Relaxed structures from a DFT study of interstitial C near the interface of SiO2 on the polar faces of 4H-SiC

They can include metastable forms and reference structures, such as a clean host or a free molecule. Learned potentials proposed many of the starting structures, and made any amorphous part.

A periodic cell (C92H8O63Si120, charge -1, net moment 1 μB), relaxed in r2SCAN:
283
Lattice="11.0972 0 0 -0.4268 11.089 0 -0.8096 0.6209 25.9901" pbc="T T T"
C 4.065 4.628 0.414
C 4.94 1.647 0.623
C 7.092 3.843 0.628
C 6.174 6.866 0.606
C 3.174 7.631 0.557
C 10.861 0.106 0.749
C 7.98 1.022 0.721
C 1.899 2.378 0.746
C 0.963 5.29 0.651
C 8.285 9.017 0.676
C 5.317 9.849 0.712
C 2.329 10.559 0.737
C 10.034 3.04 0.766
C 9.185 6.058 0.793
C 0.19 8.284 0.784
Si 5.804 5.082 1.111
Si 2.731 5.845 1.055
Si 3.637 2.91 1.212
Si 4.893 8.116 1.224
Si 6.617 2.171 1.315
Si 7.851 7.312 1.328
Si 1.907 8.813 1.318
Si 7.044 10.314 1.257
Si 4.044 11.052 1.342
Si 1.471 0.659 1.369
Si 0.62 3.577 1.37
Si 8.749 4.303 1.361
Si -0.22 6.575 1.409
Si 9.99 9.492 1.365
Si 9.645 1.359 1.488
C 5.804 5.04 2.94
C 2.702 5.837 2.972
C 3.629 2.913 3.148
C 4.879 8.105 3.089
C 1.478 0.667 3.25
C 6.606 2.148 3.207
C 8.738 4.348 3.237
C 7.862 7.312 3.216
C 1.911 8.802 3.214
C 10.002 9.514 3.247
C 7.034 10.298 3.18
C 4.042 11.039 3.223
C 9.611 1.382 3.323
C 0.632 3.613 3.251
C -0.225 6.566 3.266
Si 4.478 6.294 3.394
Si 6.18 0.431 3.847
Si 3.195 1.19 3.848
Si 5.327 3.419 3.813
Si 2.362 4.156 3.807
Si 7.406 5.58 3.823
Si 1.507 7.062 3.82
Si 6.565 8.549 3.825
Si 3.618 9.297 3.84
Si 0.22 1.899 3.913
Si 8.302 2.631 3.881
Si 10.444 4.838 3.879
Si 9.571 7.795 3.877
Si 0.624 10.023 3.872
Si 8.726 10.743 3.891
C 4.78 5.958 5.039
C 6.178 0.412 5.748
C 5.335 3.351 5.747
C 2.357 4.168 5.743
C 7.466 5.581 5.744
C 1.474 7.076 5.734
C 6.557 8.554 5.743
C 3.183 1.194 5.755
C 0.208 1.903 5.793
C 8.304 2.627 5.768
C 10.448 4.846 5.765
C 9.568 7.809 5.765
C 3.607 9.332 5.751
C 0.621 10.033 5.772
C 8.723 10.751 5.777
C 4.363 6.454 6.298
Si 1.487 0.674 6.4
Si 9.582 1.396 6.385
Si 6.592 2.131 6.385
Si 3.632 2.917 6.383
Si 0.652 3.64 6.382
Si 8.732 4.359 6.379
Si 5.726 5.119 6.359
Si -0.233 6.579 6.366
Si 7.843 7.31 6.361
Si 1.912 8.798 6.382
Si 10.008 9.528 6.396
Si 7.01 10.268 6.395
Si 4.037 11.048 6.384
Si 2.682 5.875 6.526
Si 4.862 8.157 6.517
C 7.852 7.331 8.248
C 1.482 0.675 8.299
C 9.582 1.391 8.266
C 6.592 2.123 8.279
C 3.616 2.898 8.295
C 0.643 3.631 8.274
C 8.737 4.351 8.268
C 5.762 5.08 8.31
C -0.223 6.582 8.259
C 1.906 8.801 8.288
C 10.009 9.535 8.289
C 7.015 10.284 8.301
C 4.037 11.035 8.299
C 2.706 5.84 8.402
C 4.891 8.124 8.389
Si 9.151 6.113 8.839
Si 7.88 0.918 8.927
Si 4.886 1.666 8.947
Si 1.914 2.41 8.932
Si 10.041 3.105 8.863
Si 7.004 3.847 8.881
Si 4.045 4.617 8.945
Si 6.158 6.823 8.915
Si 0.195 8.301 8.91
Si 8.291 9.043 8.912
Si 2.334 10.529 8.923
Si -0.661 11.266 8.914
Si 1.022 5.343 8.971
Si 3.181 7.579 8.963
Si 5.315 9.819 8.983
C 10.052 3.094 10.733
C 6.996 3.837 10.738
C 9.156 6.12 10.698
C 7.882 0.921 10.849
C 1.908 2.414 10.85
C 6.165 6.832 10.825
C 0.191 8.296 10.812
C 8.293 9.046 10.819
C 2.328 10.528 10.822
C -0.666 11.275 10.815
C 4.881 1.658 10.89
C 4.037 4.613 10.863
C 1.03 5.341 10.875
C 3.187 7.577 10.869
C 5.313 9.807 10.88
Si 8.736 4.353 11.135
Si 1.473 0.679 11.427
Si 5.774 5.09 11.42
Si -0.269 6.565 11.431
Si 7.878 7.301 11.416
Si 1.892 8.806 11.446
Si 10.011 9.544 11.416
Si 9.588 1.426 11.47
Si 6.61 2.162 11.48
Si 3.602 2.907 11.521
Si 0.598 3.619 11.486
Si 2.758 5.846 11.484
Si 4.902 8.068 11.493
Si 7.025 10.285 11.473
Si 4.019 11.011 11.508
C 8.745 4.345 12.862
C 1.474 0.681 13.292
C 5.816 5.082 13.31
C -0.29 6.542 13.339
C 7.9 7.276 13.321
C 1.873 8.803 13.325
C 10.013 9.563 13.293
C 6.619 2.175 13.422
C 0.563 3.626 13.443
C 2.78 5.863 13.394
C 4.917 8.06 13.444
C 7.023 10.283 13.364
C 4.013 10.987 13.432
C 9.584 1.456 13.458
C 3.582 2.923 13.491
Si 7.637 5.442 13.833
Si 8.356 2.882 13.913
Si 10.197 4.798 13.89
Si 1.418 7.079 13.928
Si 9.593 7.822 13.884
Si 0.614 10.05 13.913
Si 6.166 0.427 13.992
Si 3.16 1.152 13.991
Si 0.223 1.877 14.019
Si 5.346 3.414 13.994
Si 4.551 6.302 13.955
Si 6.66 8.531 13.997
Si 8.729 10.784 13.96
Si 2.247 4.196 14.064
Si 3.552 9.222 14.059
C 8.72 4.409 15.186
H 1.257 7.157 15.375
O 9.537 7.96 15.519
O 6.041 0.413 15.61
O 2.953 1.034 15.626
O 5.497 3.621 15.633
O 4.777 6.166 15.591
O 6.984 8.574 15.635
O 0.665 10.217 15.564
O 8.735 10.533 15.598
O 0.423 1.663 15.686
O 1.994 4.478 15.685
O 3.317 8.949 15.681
Si 1.527 0.55 16.247
Si 8.482 9.022 16.162
H 8.697 4.448 16.272
Si 5.172 4.914 16.552
H 10.391 1.747 17.093
Si 2.387 5.132 17.117
O 2.429 6.749 17.131
Si 3.069 8.245 17.133
Si 6.209 0.746 17.163
O 7.435 1.786 17.314
O 3.867 4.574 17.45
O 6.262 5.281 17.686
O 8.74 8.975 17.734
O 4.875 1.46 17.762
O 4.532 8.176 17.806
O 6.067 10.412 17.902
O 1.218 11.508 17.85
O 10.004 1.538 17.956
O 2.083 9.105 18.092
O 1.469 4.567 18.324
Si 8.592 2.157 18.38
O 8.703 3.779 18.518
O 8.928 6.486 18.704
Si 5.561 9.067 18.658
Si 8.373 7.991 18.957
Si 1.464 10.325 18.958
O 6.762 8.067 19.071
Si 4.539 2.215 19.16
O 2.973 2.592 19.28
Si 5.868 5.038 19.279
O 5.468 3.484 19.443
Si 8.687 5.079 19.486
Si 1.857 3.691 19.644
O 0.042 10.013 19.647
O 8.138 1.454 19.768
H 4.823 5.937 19.759
O 4.823 9.548 19.999
O 0.507 2.98 20.192
O 7.219 5.227 20.155
O 2.48 10.667 20.196
O 4.946 1.159 20.305
O 9.03 8.582 20.295
O 9.797 4.87 20.633
Si 4.035 10.763 20.691
Si 10.073 9.696 20.82
O 2.411 4.655 20.851
Si 8.649 1.171 21.27
Si -0.532 3.599 21.288
O 9.237 10.994 21.298
O 9.497 2.483 21.717
O 1.009 6.699 21.716
Si 1.628 5.258 22.144
O -0.244 9.038 22.075
O 7.332 0.935 22.194
O 4.506 10.67 22.237
O 0.399 4.218 22.481
Si 0.167 7.634 22.739
Si 5.619 11.525 23.07
O 9.929 6.8 23.171
O 2.53 5.53 23.451
O 5.231 1.575 23.838
O 1.138 7.906 24.009
O 4.1 3.696 24.148
O 8.803 4.443 24.071
O 5.076 5.999 24.23
O 3.937 8.193 24.196
O 6.692 8.259 24.197
O 2.625 1.585 24.346
O 9.804 2.04 24.296
O 2.376 10.121 24.28
O 8.717 10.384 24.309
O 6.173 10.651 24.291
O 0.005 11.233 24.316
Si 9.546 5.87 24.436
Si 3.68 5.174 24.541
Si 4.072 2.218 24.735
Si 5.332 7.526 24.739
Si 2.442 8.567 24.71
Si 7.33 9.666 24.812
Si 1.505 11.32 24.886
Si 9.643 11.629 24.877
Si 8.819 3.11 25.034
O -0.138 5.636 25.228
O 7.499 2.084 25.308
O 8.516 6.757 25.327
H 6.391 4.364 25.535
H 1.001 3.01 25.641
H 4.49 10.543 25.614
H -0.642 8.862 25.679

A periodic cell (C92H8O63Si120, charge -1, net moment 1 μB), relaxed in r2SCAN:
283
Lattice="11.0972 0 0 -0.4268 11.089 0 -0.8096 0.6209 25.9901" pbc="T T T"
C 4.084 4.613 0.458
C 4.952 1.621 0.635
C 6.186 6.841 0.649
C 3.191 7.608 0.608
C 7.994 1.005 0.72
C 7.095 3.837 0.668
C 0.994 5.282 0.71
C 8.297 9 0.687
C 10.875 0.088 0.755
C 1.913 2.363 0.755
C 10.052 3.023 0.772
C 9.207 6.043 0.806
C 0.207 8.268 0.802
C 5.325 9.806 0.761
C 2.339 10.539 0.756
Si 2.774 5.83 1.147
Si 3.652 2.89 1.226
Si 5.804 5.074 1.185
Si 6.632 2.15 1.315
Si 7.868 7.294 1.341
Si 4.906 8.07 1.303
Si 7.054 10.293 1.267
Si 1.483 0.643 1.378
Si 0.637 3.562 1.383
Si 8.768 4.286 1.364
Si -0.202 6.564 1.438
Si 1.92 8.795 1.351
Si 10.003 9.476 1.374
Si 4.055 11.027 1.363
Si 9.659 1.341 1.489
C 5.808 5.034 3.026
C 2.766 5.823 3.081
C 6.626 2.118 3.205
C 3.643 2.893 3.156
C 8.767 4.326 3.238
C 7.882 7.295 3.226
C 4.901 8.055 3.173
C 1.918 8.793 3.241
C 7.046 10.283 3.188
C 4.046 11.019 3.238
C 1.485 0.658 3.258
C 9.625 1.366 3.323
C 0.647 3.599 3.261
C -0.201 6.561 3.287
C 10.01 9.503 3.255
Si 4.513 6.277 3.687
Si 6.182 0.406 3.848
Si 5.35 3.375 3.798
Si 2.375 4.14 3.817
Si 7.449 5.554 3.812
Si 6.58 8.536 3.831
Si 3.203 1.178 3.851
Si 0.229 1.89 3.915
Si 8.319 2.611 3.873
Si 10.467 4.835 3.882
Si 1.539 7.065 3.887
Si 9.583 7.783 3.884
Si 3.617 9.269 3.892
Si 0.627 10.017 3.881
Si 8.732 10.731 3.892
C 4.865 5.923 5.387
C 6.172 0.391 5.75
C 5.368 3.277 5.724
C 2.357 4.2 5.742
C 7.539 5.543 5.727
C 3.891 6.886 5.696
C 6.516 8.546 5.742
C 3.163 1.25 5.757
C 0.202 1.916 5.794
C 8.315 2.611 5.763
C 10.464 4.847 5.769
C 1.305 7.147 5.772
C 9.503 7.823 5.769
C 3.525 9.479 5.778
C 0.582 10.065 5.777
C 8.705 10.751 5.778
Si 1.475 0.694 6.399
Si 9.585 1.388 6.382
Si 6.616 2.081 6.372
Si 3.626 2.952 6.373
Si 0.66 3.647 6.379
Si 8.78 4.331 6.368
Si 5.906 4.933 6.373
Si 2.568 5.964 6.437
Si -0.32 6.602 6.384
Si 7.803 7.309 6.352
Si 4.757 8.255 6.424
Si 1.858 8.841 6.393
Si 9.982 9.535 6.395
Si 6.996 10.254 6.391
Si 4.007 11.123 6.397
C 5.725 5.111 8.246
C 7.836 7.334 8.24
C 1.47 0.688 8.298
C 9.572 1.395 8.263
C 6.583 2.127 8.268
C 3.609 2.91 8.285
C 0.636 3.64 8.268
C 8.728 4.355 8.258
C 2.712 5.862 8.325
C -0.253 6.59 8.27
C 4.864 8.111 8.309
C 1.882 8.82 8.294
C 9.992 9.543 8.289
C 7.002 10.287 8.295
C 4.023 11.058 8.306
Si 9.133 6.118 8.841
Si 7.87 0.921 8.922
Si 4.876 1.678 8.948
Si 1.905 2.419 8.925
Si 10.034 3.11 8.859
Si 6.992 3.857 8.854
Si 4.013 4.631 8.906
Si 1.017 5.357 8.938
Si 6.139 6.849 8.877
Si 3.163 7.591 8.928
Si 0.175 8.31 8.91
Si 8.277 9.049 8.906
Si 5.296 9.818 8.947
Si 2.32 10.544 8.923
Si -0.672 11.273 8.912
C 10.038 3.104 10.727
C 6.974 3.857 10.707
C 9.136 6.129 10.695
C 7.868 0.932 10.841
C 1.896 2.425 10.841
C 4.022 4.629 10.828
C 1.023 5.355 10.848
C 6.143 6.843 10.79
C 3.171 7.587 10.841
C 0.174 8.307 10.808
C 8.278 9.054 10.81
C 2.313 10.541 10.819
C -0.68 11.284 10.812
C 4.869 1.672 10.884
C 5.295 9.809 10.853
Si 8.719 4.363 11.121
Si 1.459 0.69 11.422
Si 5.754 5.107 11.397
Si -0.282 6.574 11.416
Si 7.858 7.31 11.4
Si 1.878 8.816 11.434
Si 9.996 9.554 11.41
Si 9.575 1.435 11.465
Si 6.595 2.175 11.465
Si 3.588 2.921 11.506
Si 0.588 3.633 11.472
Si 2.745 5.86 11.463
Si 4.882 8.077 11.472
Si 7.007 10.292 11.457
Si 4.006 11.019 11.494
C 8.725 4.349 12.848
C 1.461 0.692 13.285
C 5.799 5.093 13.285
C -0.305 6.548 13.323
C 7.881 7.284 13.305
C 1.86 8.811 13.313
C 9.999 9.572 13.286
C 7.007 10.292 13.35
C 6.606 2.188 13.404
C 0.549 3.638 13.432
C 2.766 5.873 13.376
C 4.902 8.068 13.424
C 4.003 10.996 13.42
C 9.57 1.464 13.452
C 3.568 2.936 13.477
Si 7.619 5.45 13.816
Si 8.341 2.89 13.905
Si 10.18 4.806 13.875
Si 4.537 6.312 13.937
Si 1.404 7.086 13.914
Si 9.576 7.828 13.869
Si 0.601 10.059 13.905
Si 6.154 0.439 13.98
Si 3.148 1.163 13.979
Si 0.21 1.887 14.012
Si 5.332 3.425 13.977
Si 6.644 8.539 13.983
Si 3.54 9.23 14.046
Si 8.713 10.791 13.951
Si 2.233 4.208 14.055
C 8.702 4.419 15.172
H 1.247 7.159 15.362
O 9.518 7.961 15.503
O 6.043 0.436 15.599
O 2.944 1.045 15.614
O 5.493 3.634 15.614
O 4.772 6.175 15.572
O 6.968 8.579 15.621
O 0.656 10.226 15.555
O 8.718 10.536 15.588
O 0.415 1.673 15.678
O 1.984 4.491 15.676
O 3.313 8.957 15.669
Si 1.519 0.559 16.241
Si 8.467 9.024 16.152
H 8.68 4.461 16.258
Si 5.17 4.925 16.536
H 10.383 1.756 17.091
Si 2.385 5.143 17.11
O 2.427 6.759 17.117
Si 3.069 8.254 17.124
Si 6.207 0.753 17.157
O 7.431 1.794 17.324
O 3.866 4.583 17.431
O 6.261 5.292 17.668
O 8.736 8.973 17.721
O 1.641 0.425 17.843
O 4.869 1.459 17.756
O 4.533 8.182 17.795
O 6.069 10.414 17.883
O 10 1.537 17.953
O 2.087 9.116 18.084
O 1.478 4.583 18.328
Si 8.592 2.159 18.389
O 8.708 3.781 18.524
Si 5.564 9.073 18.648
O 8.933 6.49 18.706
Si 8.376 7.996 18.953
Si 1.468 10.335 18.954
O 6.763 8.073 19.064
Si 4.54 2.22 19.153
O 2.976 2.602 19.276
Si 5.869 5.046 19.263
O 5.472 3.49 19.42
Si 8.69 5.084 19.49
Si 1.865 3.704 19.65
H 4.821 5.942 19.74
O 0.051 10.016 19.651
O 8.149 1.452 19.777
O 4.827 9.559 19.987
O 7.215 5.235 20.144
O 0.51 2.998 20.192
O 2.489 10.68 20.187
O 4.954 1.17 20.3
O 9.034 8.593 20.287
O 9.793 4.877 20.644
Si 4.044 10.773 20.688
Si 10.085 9.695 20.826
O 2.426 4.655 20.863
Si 8.661 1.17 21.281
Si -0.526 3.609 21.296
O 9.253 10.996 21.309
O 9.507 2.486 21.723
O 1.044 6.703 21.735
O -0.234 9.026 22.076
O 7.344 0.929 22.206
Si 1.65 5.256 22.164
O 4.516 10.673 22.231
O 0.41 4.223 22.487
Si 0.196 7.635 22.758
Si 5.629 11.515 23.08
O 9.969 6.787 23.195
O 2.542 5.517 23.48
O 5.241 1.566 23.847
O 1.156 7.911 24.032
O 8.861 4.434 24.087
O 4.095 3.681 24.178
O 3.95 8.165 24.236
O 6.699 8.235 24.233
O 9.825 2.016 24.3
O 5.091 5.975 24.262
O 2.41 10.102 24.322
O 8.723 10.366 24.317
O 6.176 10.63 24.296
O 0.022 11.198 24.329
O 2.633 1.561 24.358
Si 9.599 5.862 24.466
Si 3.69 5.162 24.578
Si 4.078 2.198 24.75
Si 5.342 7.498 24.782
Si 2.462 8.546 24.758
Si 7.336 9.649 24.826
Si 1.519 11.296 24.908
Si 9.659 11.605 24.884
Si 8.847 3.093 25.039
O 7.518 2.075 25.307
O -0.084 5.655 25.27
O 8.55 6.743 25.341
H 6.372 4.388 25.57
H 1.016 2.997 25.651
H -0.619 8.844 25.697
H 4.482 10.461 25.66

A periodic cell (C92H8O63Si120), relaxed in r2SCAN:
283
Lattice="11.0972 0 0 -0.4268 11.089 0 -0.8096 0.6209 25.9901" pbc="T T T"
C 4.089 4.626 0.453
C 4.958 1.642 0.627
C 3.196 7.626 0.591
C 10.882 0.099 0.749
C 8.005 1.021 0.712
C 7.106 3.85 0.668
C 1.006 5.295 0.711
C 6.188 6.858 0.65
C 8.304 9.013 0.679
C 5.336 9.835 0.738
C 2.346 10.555 0.746
C 1.919 2.375 0.751
C 10.064 3.036 0.774
C 9.216 6.055 0.805
C 0.211 8.28 0.793
Si 2.788 5.851 1.132
Si 3.655 2.903 1.216
Si 5.811 5.081 1.166
Si 6.64 2.16 1.304
Si 7.877 7.309 1.33
Si 4.906 8.107 1.267
Si 1.923 8.812 1.329
Si 7.066 10.311 1.252
Si 4.062 11.05 1.341
Si 1.488 0.655 1.369
Si 0.649 3.575 1.382
Si 8.781 4.297 1.36
Si -0.192 6.576 1.429
Si 10.008 9.488 1.363
Si 9.669 1.353 1.483
C 5.828 5.022 3.022
C 2.819 5.857 3.091
C 4.897 8.114 3.146
C 6.637 2.125 3.196
C 3.645 2.905 3.153
C 8.779 4.335 3.236
C 7.889 7.305 3.22
C 1.922 8.805 3.227
C 10.017 9.51 3.248
C 7.059 10.296 3.176
C 4.055 11.05 3.22
C 1.49 0.665 3.252
C 9.636 1.377 3.32
C 0.67 3.615 3.267
C -0.185 6.565 3.285
Si 4.623 6.321 3.572
Si 6.197 0.415 3.839
Si 3.201 1.192 3.845
Si 5.35 3.357 3.794
Si 2.399 4.161 3.83
Si 7.466 5.564 3.806
Si 6.595 8.557 3.823
Si 3.615 9.328 3.842
Si 0.24 1.899 3.915
Si 8.328 2.616 3.871
Si 10.479 4.835 3.881
Si 1.543 7.067 3.851
Si 9.596 7.792 3.878
Si 0.629 10.024 3.873
Si 8.744 10.741 3.886
C 4.877 6.02 5.295
C 6.18 0.38 5.741
C 5.354 3.227 5.714
C 7.486 5.539 5.716
C 6.546 8.561 5.734
C 3.539 9.46 5.739
C 3.16 1.224 5.753
C 0.207 1.905 5.795
C 8.315 2.607 5.76
C 2.37 4.173 5.768
C 10.462 4.843 5.767
C 1.449 7.1 5.763
C 9.545 7.801 5.766
C 0.595 10.042 5.772
C 8.721 10.748 5.772
C 4.08 6.734 6.112
Si 5.827 4.888 6.31
Si 7.815 7.298 6.349
Si 1.474 0.677 6.404
Si 9.588 1.385 6.384
Si 6.62 2.063 6.376
Si 3.622 2.909 6.389
Si 0.651 3.63 6.394
Si 8.759 4.329 6.368
Si -0.259 6.583 6.378
Si 4.807 8.333 6.431
Si 1.882 8.834 6.392
Si 9.992 9.524 6.398
Si 7.017 10.264 6.392
Si 4.016 11.113 6.386
Si 2.591 5.853 6.583
C 5.686 5.103 8.197
C 7.829 7.327 8.23
C 1.464 0.675 8.298
C 9.567 1.387 8.261
C 6.576 2.118 8.265
C 3.598 2.893 8.294
C 0.622 3.629 8.28
C 8.715 4.352 8.251
C -0.247 6.582 8.263
C 4.855 8.117 8.314
C 1.885 8.808 8.289
C 9.99 9.533 8.287
C 7.001 10.282 8.292
C 4.019 11.046 8.294
C 2.669 5.836 8.426
Si 6.972 3.855 8.837
Si 9.128 6.114 8.835
Si 7.867 0.916 8.928
Si 1.892 2.404 8.939
Si 10.019 3.099 8.865
Si 4 4.609 8.939
Si 6.127 6.837 8.863
Si 0.173 8.302 8.915
Si 8.273 9.042 8.908
Si 2.316 10.535 8.928
Si -0.679 11.264 8.917
Si 4.869 1.665 8.953
Si 0.982 5.337 8.991
Si 3.152 7.584 8.96
Si 5.295 9.821 8.958
C 10.024 3.095 10.728
C 6.957 3.856 10.691
C 9.129 6.124 10.687
C 7.859 0.926 10.84
C 1.883 2.416 10.849
C 4.013 4.615 10.845
C 6.131 6.832 10.777
C 0.168 8.297 10.81
C 8.27 9.047 10.807
C 2.306 10.531 10.82
C -0.689 11.276 10.812
C 4.858 1.66 10.883
C 1 5.34 10.881
C 3.163 7.58 10.857
C 5.288 9.801 10.854
Si 8.706 4.358 11.118
Si 1.449 0.68 11.43
Si 5.744 5.1 11.403
Si -0.297 6.568 11.434
Si 7.847 7.302 11.398
Si 1.868 8.809 11.446
Si 9.988 9.545 11.415
Si 9.565 1.427 11.471
Si 6.584 2.17 11.464
Si 3.577 2.907 11.52
Si 0.571 3.619 11.493
Si 2.732 5.849 11.48
Si 4.876 8.068 11.48
Si 7.001 10.286 11.462
Si 3.998 11.01 11.502
C 8.712 4.344 12.844
C 1.451 0.682 13.288
C 5.79 5.087 13.285
C -0.319 6.543 13.333
C 7.869 7.277 13.301
C 1.849 8.804 13.32
C 9.989 9.565 13.287
C 6.998 10.285 13.349
C 6.595 2.183 13.399
C 0.536 3.627 13.442
C 2.756 5.865 13.386
C 4.894 8.061 13.424
C 3.994 10.988 13.422
C 9.559 1.458 13.452
C 3.558 2.926 13.482
Si 7.608 5.444 13.818
Si 8.329 2.884 13.903
Si 10.166 4.798 13.879
Si 4.529 6.305 13.944
Si 1.392 7.08 13.925
Si 9.563 7.823 13.876
Si 0.59 10.051 13.913
Si 6.145 0.433 13.982
Si 3.138 1.153 13.985
Si 0.2 1.877 14.02
Si 5.323 3.419 13.981
Si 6.635 8.534 13.986
Si 8.703 10.785 13.954
Si 2.222 4.199 14.066
Si 3.531 9.222 14.053
C 8.687 4.413 15.17
H 1.234 7.153 15.372
O 9.503 7.957 15.507
O 6.04 0.435 15.599
O 2.936 1.033 15.617
O 5.489 3.63 15.613
O 4.771 6.169 15.574
O 6.958 8.576 15.621
O 0.645 10.219 15.56
O 8.707 10.532 15.588
O 0.408 1.664 15.681
O 1.973 4.483 15.682
O 3.307 8.947 15.671
Si 1.511 0.551 16.248
Si 8.456 9.023 16.158
H 8.665 4.454 16.256
Si 5.166 4.919 16.542
H 10.388 1.762 17.101
Si 2.378 5.137 17.117
O 2.423 6.753 17.118
Si 3.064 8.248 17.131
Si 6.205 0.755 17.159
O 7.433 1.791 17.319
O 3.86 4.575 17.432
O 6.258 5.286 17.67
O 8.728 8.979 17.725
O 4.869 1.47 17.75
O 4.529 8.179 17.797
O 1.212 11.513 17.848
O 6.058 10.415 17.887
O 10.001 1.54 17.959
O 2.082 9.113 18.084
O 1.472 4.577 18.334
Si 8.591 2.165 18.386
O 8.708 3.787 18.515
O 8.933 6.496 18.706
Si 5.558 9.071 18.652
Si 8.37 7.999 18.957
Si 1.465 10.332 18.957
O 6.758 8.071 19.065
Si 4.54 2.221 19.153
O 2.974 2.596 19.282
Si 5.869 5.046 19.268
O 5.468 3.492 19.43
Si 8.69 5.087 19.486
O 0.045 10.015 19.646
Si 1.864 3.698 19.654
H 4.823 5.945 19.743
O 8.144 1.465 19.777
O 4.823 9.551 19.994
O 7.218 5.235 20.145
O 0.512 2.993 20.204
O 2.483 10.677 20.191
O 4.957 1.163 20.293
O 9.025 8.601 20.293
O 9.797 4.881 20.638
Si 4.04 10.771 20.684
Si 10.077 9.704 20.821
O 2.427 4.655 20.864
Si 8.66 1.181 21.276
Si -0.528 3.615 21.296
O 9.252 11.008 21.308
O 9.501 2.497 21.73
O 1.05 6.715 21.726
O -0.236 9.041 22.074
O 7.345 0.938 22.205
Si 1.648 5.264 22.155
O 4.51 10.681 22.233
O 0.406 4.239 22.489
Si 0.201 7.65 22.742
Si 5.629 11.521 23.069
O 9.98 6.8 23.194
O 2.542 5.532 23.475
O 5.251 1.569 23.856
O 1.163 7.928 24.02
O 8.869 4.452 24.093
O 4.106 3.696 24.17
O 3.961 8.181 24.23
O 6.714 8.237 24.235
O 9.842 2.033 24.302
O 5.097 5.986 24.27
O 2.424 10.121 24.314
O 8.73 10.38 24.313
O 6.18 10.633 24.287
O 0.028 11.205 24.323
O 2.634 1.583 24.354
Si 9.616 5.875 24.462
Si 3.691 5.175 24.562
Si 4.084 2.213 24.737
Si 2.468 8.563 24.734
Si 5.35 7.512 24.773
Si 7.344 9.66 24.813
Si 1.525 11.312 24.892
Si 9.666 11.618 24.874
Si 8.861 3.108 25.034
O 7.53 2.091 25.304
O -0.067 5.663 25.273
O 8.575 6.761 25.345
H 1.019 3.01 25.647
H 6.381 4.406 25.569
H 4.502 10.502 25.637
H -0.619 8.851 25.688
